Relaxed structures from a DFT study of interstitial H near the interface of amorphous HfO2 on amorphous InGa3Zn2O8

They can include metastable forms and reference structures, such as a clean host or a free molecule. Learned potentials proposed many of the starting structures, and made any amorphous part.

A periodic cell (Ga60HHf80In20O320Zn40, charge -1), relaxed in HSE06:
521
Lattice="11 11 0 -11 11 0 0 0 25.96" pbc="T T T"
O -4.753 8.408 0.001
O 6.281 8.378 0.012
Ga 0.848 4.845 0.155
Ga 0.861 15.86 0.184
O 0.609 1.337 0.415
O 0.63 12.35 0.385
Ga -9.217 9.369 0.572
Ga 1.788 9.36 0.554
O 4.265 10.996 0.649
O 4.513 5.745 0.724
O -6.714 10.988 0.667
O 4.47 16.764 0.738
O 0.56 19.02 0.793
O -0.733 5.854 0.922
O 0.459 8.109 0.852
O -7.578 8.471 0.927
O 3.426 8.46 0.889
Zn -6.255 12.887 0.999
Zn 4.733 12.905 0.972
O -0.756 16.848 0.95
In -1.255 2.441 1.121
In -1.257 13.436 1.106
O -3.303 9.962 1.292
O 7.705 9.976 1.294
O 1.816 5.515 1.635
O -3.839 5.871 1.69
Zn -3.721 11.84 1.69
Zn 7.273 11.874 1.701
O 1.804 16.506 1.684
O -3.818 16.854 1.71
Zn -3.957 7.981 1.772
Zn 7.079 7.969 1.788
In -1.232 9.807 1.821
In 9.742 9.852 1.881
O 1.038 10.386 1.941
O -10.042 10.351 1.955
Zn 5.642 15.628 2.032
Ga -6.537 9.778 2.107
Ga 4.483 9.777 2.071
Ga 1.399 12.304 2.132
O -4.776 13.593 2.134
O 6.176 13.668 2.107
Zn -5.286 15.555 2.072
Ga -9.639 12.28 2.177
O -7.884 13.01 2.18
O 3.142 13.035 2.175
Ga 0.515 6.778 2.254
O -2.018 7.781 2.348
Ga 0.482 17.776 2.264
O 0.56 3.028 2.407
In 3.469 6.74 2.431
O 0.573 14.028 2.406
O -1.972 18.813 2.36
O -2.092 3.78 2.522
Ga -2.114 5.669 2.519
O -1.669 11.858 2.477
Ga -2.111 16.601 2.539
In 3.42 17.78 2.48
O 9.263 11.902 2.553
O -2.11 14.717 2.557
Zn 2.58 3.833 2.674
Zn 2.607 14.84 2.722
O 5.209 8.081 2.827
O -5.818 8.083 2.873
O 5.777 11.065 2.925
O -5.262 11.043 3.003
O 1.729 7.864 3.121
O 1.669 18.858 3.169
O 4.221 4.843 3.333
O 4.198 15.925 3.371
O -0.41 5.81 3.533
O -7.728 10.184 3.455
O 3.345 10.189 3.46
Zn 7.483 14.037 3.526
Zn -3.453 13.847 3.624
O -0.422 16.788 3.55
Ga 1.512 9.681 3.703
Zn -6.986 12.008 3.707
Zn 4.071 12.02 3.717
Ga -9.562 9.666 3.762
Ga 0.12 4.074 3.897
Ga 0.141 15.069 3.9
O -0.732 9.646 3.96
O -0.732 20.659 4.019
O -9.894 11.759 4.098
O 1.161 11.774 4.071
O -2.819 6.058 4.299
O -2.814 17.052 4.298
Ga 6.694 10.616 4.431
O 1.871 4.282 4.536
In -1.99 7.978 4.493
Ga -4.293 10.66 4.494
In -0.929 11.788 4.509
In -1.968 18.965 4.514
In 10.005 11.808 4.607
O 1.867 15.274 4.59
Ga 5.422 7.843 4.678
Ga -5.586 7.878 4.721
O -3.941 8.894 4.685
O 7.054 8.851 4.665
O 3.497 6.841 4.765
O 3.453 17.884 4.893
O -2.993 11.955 4.959
O -0.791 2.98 5.066
Ga 3.463 4.996 5.128
O -0.765 13.966 5.059
O -4.393 14.561 5.091
O 6.613 14.596 5.069
O 7.986 11.722 5.17
O 3.675 13.126 5.184
Ga 3.457 16.026 5.173
O -7.327 12.968 5.273
O 1.591 9.29 5.536
Ga -3.772 5.208 5.576
Ga -3.776 16.183 5.554
O 1.576 20.308 5.612
O -5.104 6.448 5.722
O 5.897 6.42 5.696
O 5.597 11.182 5.814
Ga 2.708 7.956 5.963
O -5.147 11.24 6.013
In -9.111 12.273 6.037
In 1.908 12.413 5.954
Ga 2.725 19.02 6.121
Zn -5.927 13.887 6.175
Zn 5.129 13.88 6.159
O 4.504 8.623 6.284
O -6.463 8.705 6.333
O -1.316 7.944 6.444
O -0.218 11.353 6.542
O -1.296 18.921 6.475
O -0.152 0.393 6.63
Zn -0.006 9.348 6.632
Zn -0.015 20.362 6.747
Ga -0.509 3.445 6.827
O 4.085 4.525 6.812
Ga -3.541 12.094 6.793
Ga -0.59 14.402 6.834
O 4.096 15.504 6.839
Ga 7.138 11.671 6.911
Ga 4.567 10.291 7.08
Ga -6.299 10.38 7.138
O -0.461 5.223 7.195
O 1.154 2.771 7.281
O -3.061 5.186 7.294
O 2.943 11.134 7.32
O 1.04 13.686 7.334
O -3.065 16.199 7.28
O -0.482 16.151 7.325
Zn 5.684 7.233 7.379
Zn -5.344 7.252 7.412
O -7.996 11.051 7.429
O 2.012 7.308 7.505
O 6.371 13.233 7.549
Ga -1.87 6.618 7.597
O -4.669 13.33 7.579
O -1.916 13.315 7.618
Ga -1.867 17.613 7.637
O 2.032 18.398 7.693
O -1.703 2.458 7.819
O -2.693 10.756 7.823
O 8.425 10.706 7.879
O -3.605 7.65 8.238
Ga -1.062 11.601 8.229
Zn 0.928 5.824 8.255
O 7.38 7.639 8.285
O 5.979 10.502 8.261
Ga 9.93 11.73 8.279
Zn 0.917 16.885 8.312
O 0.339 9.851 8.626
O -5.221 10.397 8.612
In -3.291 3.554 8.681
In -3.332 14.627 8.701
O 0.398 20.821 8.702
Ga 4.162 4.656 8.762
Ga 2.125 10.42 8.826
Ga 4.198 15.656 8.765
O -6.452 6.664 8.875
O 4.566 6.683 8.85
Ga -3.551 9.405 8.875
Ga 7.469 9.399 8.905
Ga -8.835 10.409 8.959
Zn 1.715 2.674 9.052
O 3.557 9.25 9.091
Zn 1.744 13.649 9.051
O -7.243 13.85 9.13
O 3.771 13.839 9.148
O -0.831 6.902 9.205
Ga 2.871 7.42 9.16
Zn -5.501 12.523 9.173
Zn 5.482 12.532 9.177
O -0.816 17.927 9.236
Ga 2.861 18.409 9.409
O 2.402 5.45 9.493
O -7.546 9.211 9.513
O 6.009 15.611 9.523
O -5.03 15.661 9.56
O 2.392 16.462 9.586
Ga -0.259 8.668 10.006
O 1.904 11.763 10.025
O -9.11 11.818 10.076
O -1.063 11.956 10.072
O 9.926 11.953 10.146
O 7.168 13.018 10.139
O -3.811 13.065 10.108
Ga -0.273 19.738 10.08
In -4.697 6.62 10.174
In 6.274 6.666 10.193
O -2.051 9.302 10.17
O 8.901 9.283 10.201
O 1.47 7.876 10.299
O -2.148 4.174 10.505
O -4.608 8.826 10.478
O 6.288 8.911 10.493
O -2.148 15.188 10.451
Ga 4.606 9.764 10.637
Ga -6.155 9.901 10.629
O 1.388 18.855 10.568
O 1.06 3.301 10.729
Ga -1.49 5.901 10.674
O 4.79 11.56 10.659
O 1.079 14.229 10.736
Ga -1.477 16.898 10.683
O -6.174 11.716 10.754
Ga -2.673 11.926 11.005
Ga 8.324 11.904 11.073
In -7.635 13.075 11.15
O -2.909 6.856 11.201
In 3.365 12.965 11.156
O -2.918 17.862 11.185
Zn 0.462 11.347 11.282
Ga 1.829 4.912 11.406
Zn -10.543 11.439 11.372
Ga 1.852 15.833 11.417
O 3.558 4.142 11.605
Zn 7.264 14.447 11.607
Zn -3.72 14.459 11.604
O -0.029 5.544 11.682
Ga -3.103 8.793 11.69
Ga 7.901 8.781 11.732
O 3.543 15.004 11.654
O -0.034 16.427 11.692
O -5.95 6.665 11.837
O 0.243 9.448 11.819
O 3.323 9.328 11.865
O 0.096 20.582 11.874
In -0.707 3.214 12.035
O 5.124 6.841 11.956
In -0.672 14.138 12.028
Ga 1.824 8.305 12.142
O -3.369 10.691 12.175
O -6.629 9.396 12.322
O 7.724 10.64 12.27
Ga 1.274 19.071 12.444
Ga 4.73 5.169 12.496
O -2.566 13.081 12.489
O 8.388 13.079 12.542
Ga 4.717 16.048 12.509
O 2.137 6.509 12.724
O 2.154 17.358 12.792
O 0.166 1.529 12.917
O 0.197 12.395 12.852
O -4.81 15.156 12.929
O 3.099 12.117 13.004
O -8.026 12.165 12.963
O 6.201 15.099 12.98
Zn -5.453 8.105 13.136
H 5.372 9.891 13.054
O 1.362 4.025 13.28
Zn 5.708 8.242 13.295
O 1.336 14.871 13.324
O 7.667 8.15 13.446
O -3.569 8.278 13.367
O -0.307 18.567 13.436
O -0.713 7.593 13.592
Zn -7.571 10.345 13.605
Zn 3.736 10.294 13.559
Zn -0.55 9.527 13.719
O -1.253 4.327 13.772
Hf 0.182 5.792 13.812
O -1.272 15.23 13.767
Hf 0.22 16.627 13.831
Zn -0.776 20.474 13.802
Hf 1.724 2.26 14.021
Hf 1.72 13.093 14.033
Hf -3.511 11.721 14.055
Hf 7.497 11.761 14.129
O 2.204 19.636 14.053
O 2.155 8.589 14.165
O 4.284 5.263 14.331
O 4.291 16.245 14.351
Zn -2.391 7.314 14.541
Hf 3.198 6.947 14.749
O -2.048 10.573 14.684
O -5.15 13.029 14.689
Zn -2.643 17.852 14.684
Hf 3.195 17.921 14.704
O 8.905 10.57 14.802
O 5.845 13.018 14.751
O -6.078 7.941 14.977
O 4.97 7.926 15.04
Hf -5.305 15.003 15.001
O 0.458 10.542 15.059
Hf 5.699 14.997 15.05
O 0.401 21.472 15.057
O 1.617 5.774 15.299
O -4.867 10.607 15.268
O -2.395 13.063 15.264
O 8.657 13.092 15.288
O 1.625 16.73 15.323
O 6.17 10.629 15.395
O -3.629 16.069 15.397
O 3.341 10.642 15.475
O -7.722 10.688 15.512
O 3.193 13.585 15.514
O -7.744 13.652 15.486
O -3.676 5.026 15.551
O -0.983 16.941 15.572
O 0.713 1.971 15.748
O -0.93 5.933 15.685
O 0.629 13.006 15.745
Hf -1.84 4.086 15.773
Hf -1.838 15.003 15.769
Hf -0.964 11.741 16.005
Hf 10.074 11.763 16.035
Hf -9.346 9.427 16.148
Hf 1.685 9.422 16.128
Hf -6.323 12.018 16.082
Hf 4.658 12.009 16.124
O -3.105 7.782 16.237
O -3.162 18.726 16.324
Hf -4.844 8.846 16.447
Hf 6.156 8.882 16.534
O 2.732 18.642 16.613
O 2.754 7.636 16.657
O 0.013 19.068 16.747
O 0.038 8.094 16.772
O 0.001 4.008 16.985
O -5.459 14.98 17.013
O -0.027 15.062 16.955
Hf 0.671 17.175 17.049
Hf 0.672 6.168 17.057
Hf 1.887 13.957 17.147
O 5.449 14.95 17.054
Hf 1.926 2.967 17.154
O 10.105 10.347 17.506
O -0.944 10.366 17.498
O -5.522 7.164 17.573
O 5.447 7.19 17.638
O -4.993 12.205 17.602
O -2.551 15.305 17.637
O -2.524 4.251 17.688
O 5.97 12.205 17.656
O -1.366 1.788 17.845
Hf -4.131 5.609 17.797
Hf -1.836 8.453 17.751
O -1.399 12.848 17.796
Hf -4.142 16.677 17.817
Hf -1.834 19.464 17.753
O -6.048 9.696 17.927
O -3.506 9.652 17.902
O 7.517 9.68 17.944
O -8.8 10.065 17.906
O 2.239 10.085 17.889
O -7.424 12.854 17.858
O 3.521 12.852 17.894
O 2.183 4.83 17.993
O 4.962 9.71 18.014
O 2.16 15.818 17.987
Hf -7.305 8.061 18.451
Hf 3.672 8.076 18.492
O 1.158 1.784 18.587
O 1.079 12.77 18.579
O -2.752 6.806 18.713
Hf -5.657 13.846 18.787
Hf 5.299 13.835 18.818
O -2.748 17.836 18.751
Hf -0.904 3.601 18.866
O -0.235 5.714 18.889
Hf -0.935 14.647 18.851
O -0.247 16.739 18.871
O 1.661 7.519 19.043
O 1.675 18.509 19.01
Hf -4.564 10.916 19.198
Hf 6.416 10.929 19.248
Hf 10.078 11.381 19.242
Hf -0.905 11.454 19.197
Hf -8.285 11.488 19.301
Hf 2.68 11.48 19.325
O 6.119 15.742 19.435
O -4.916 15.794 19.411
O -0.877 8.381 19.563
O -0.858 19.428 19.554
O 3.816 6.421 19.694
O 3.835 17.405 19.656
O -4.046 13.11 19.796
O 6.924 13.087 19.825
Hf 1.78 5.613 19.92
Hf 1.785 16.617 19.906
O -6.329 11.925 19.976
O 4.629 11.939 20.018
O -7.705 9.397 20.109
O 3.264 9.423 20.135
O -2.607 10.802 20.093
O 0.769 10.756 20.133
O 8.367 10.803 20.14
O -10.2 10.773 20.161
O -2.143 15.51 20.215
O 0.756 3.875 20.32
O -2.105 4.473 20.264
O 0.72 14.902 20.305
O -1.078 2.047 20.426
Hf -1.541 6.459 20.442
O -1.139 13.096 20.428
O -6.765 14.422 20.417
O 4.187 14.441 20.428
Hf -1.533 17.481 20.444
Hf 0.94 8.759 20.541
Hf 0.98 19.766 20.516
O -4.835 9.739 20.912
O 6.15 9.746 20.967
O -8.589 12.566 21.137
O 2.343 12.6 21.148
Hf 4.74 5.307 21.177
Hf 4.729 16.317 21.18
O 0.398 6.752 21.282
O -2.914 7.672 21.344
Hf -3.354 14.259 21.291
Hf 7.587 14.286 21.283
O 0.415 17.78 21.259
O -2.914 18.681 21.344
Hf 0.603 2.252 21.501
Hf 0.545 13.309 21.527
O 2.652 16.591 21.737
O 2.654 5.563 21.753
Hf -2.881 9.624 21.783
Hf 8.113 9.623 21.818
Hf 4.375 9.043 21.882
Hf -6.606 9.052 21.873
O -0.706 9.463 21.938
O -0.723 20.483 21.933
O -4.381 4.919 21.991
O -5.717 7.18 22.001
O 5.297 7.171 22.009
Hf -6.751 12.993 21.983
Hf 4.199 13.001 21.992
O -4.357 15.895 21.971
O 2.285 19.435 22.15
O 2.28 8.413 22.156
O -1.872 16.674 22.445
O -1.897 5.687 22.506
O -6.725 10.964 22.538
O 4.224 10.963 22.534
O -4.743 13.139 22.506
O 6.206 13.161 22.519
O -2.311 2.771 22.906
O -2.283 13.807 22.948
O -6.749 14.948 22.892
O 4.217 14.968 22.892
Hf -3.766 17.665 22.933
Hf -3.782 6.693 22.953
O 0.491 3.423 23.117
Hf 1.628 6.744 23.069
O 0.468 14.482 23.129
Hf 1.626 17.764 23.065
O 0.44 0.914 23.233
O 0.416 11.943 23.235
O -3.877 8.746 23.437
O 7.187 8.697 23.491
O -2.323 10.732 23.475
O 8.672 10.739 23.508
Hf -0.326 10.149 23.745
Hf -0.337 21.143 23.745
Hf -1.314 4.305 23.815
Hf -1.35 15.387 23.882
O 0.343 8.199 23.978
O -6.76 8.923 24.023
O 4.268 8.923 24.021
O -7.83 12.7 24.03
O 3.155 12.71 24.032
O 0.323 19.201 23.959
O 3.099 6.346 24.407
Hf -3.896 13.211 24.416
Hf 7.087 13.222 24.407
O 3.092 17.36 24.397
O 0.285 5.776 24.487
O -5.233 5.976 24.476
O 5.785 5.96 24.46
O 0.305 16.793 24.512
Hf -7.067 10.861 24.57
Hf 3.909 10.862 24.56
Hf 1.272 2.143 24.68
O -2.592 6.75 24.749
O -4.914 11.317 24.711
O 6.084 11.316 24.705
Hf 1.258 13.191 24.665
O -2.514 17.57 24.704
Hf 4.132 4.472 24.769
Hf 4.128 15.494 24.765
O -2.981 3.987 24.971
O -9.084 10.323 24.986
O 1.907 10.294 24.956
O -2.993 14.95 25.038
Hf -3.507 9.931 25.116
Hf 7.491 9.936 25.139
Hf -0.819 7.357 25.381
Hf 4.626 7.449 25.352
Hf -6.4 7.462 25.373
O -5.591 14.008 25.413
O 5.409 14.022 25.392
Hf -0.81 18.365 25.397
O -0.338 3.482 25.521
O 2.315 3.814 25.456
O -1.396 9.431 25.496
O -0.335 14.507 25.54
O 2.32 14.834 25.464
O -1.397 20.404 25.515
Zn -3.767 5.525 25.784
Zn -3.794 16.51 25.802
O -2.773 12.322 25.888
O 8.208 12.364 25.915
